Relaxed crystal structures

CaI2 (P-3m1), relaxed in vdW-DF-cx:
{"group": "P-3m1", "cell": {"a": 4.436, "c": 6.982}, "sites": [["Ca", "1a", 0, 0, 0], ["I", "2d", "1/3", "2/3", 0.2547]]}

TlCaI3 (Cmcm), relaxed in vdW-DF-cx:
{"group": "Cmcm", "cell": {"a": 4.497, "b": 14.804, "c": 11.529}, "sites": [["Ca", "4a", 0, 0, 0], ["Tl", "4c", 0, 0.2541, 0.25], ["I", "4c", 0, 0.928, 0.25], ["I", "8f", 0, 0.64, 0.0536]]}

TlCaI2Br (Cmcm), relaxed in vdW-DF-cx:
{"group": "Cmcm", "cell": {"a": 4.476, "b": 14.875, "c": 10.805}, "sites": [["Ca", "4a", 0, 0, 0], ["Tl", "4c", 0, 0.2717, 0.25], ["Br", "4c", 0, 0.9336, 0.25], ["I", "8f", 0, 0.6395, 0.0567]]}

CaAuI (P4/nmm), relaxed in vdW-DF-cx:
{"group": "P4/nmm", "origin": 1, "cell": {"a": 4.289, "c": 8.936}, "sites": [["Au", "2a", 0, 0, 0], ["Ca", "2c", 0, 0.5, 0.2293], ["I", "2c", 0, 0.5, 0.6378]]}

KCaI3 (Cmcm), relaxed in vdW-DF-cx:
{"group": "Cmcm", "cell": {"a": 4.525, "b": 14.948, "c": 11.587}, "sites": [["Ca", "4a", 0, 0, 0], ["K", "4c", 0, 0.2515, 0.25], ["I", "4c", 0, 0.9294, 0.25], ["I", "8f", 0, 0.638, 0.0558]]}

TlCaI3 (R3c), relaxed in vdW-DF-cx:
{"group": "R3c", "cell": {"a": 8.365, "c": 20.788}, "sites": [["Ca", "6a", 0, 0, 0], ["Tl", "6a", 0, 0, 0.291], ["I", "18b", 0.4018, 0.0095, 0.2443]]}
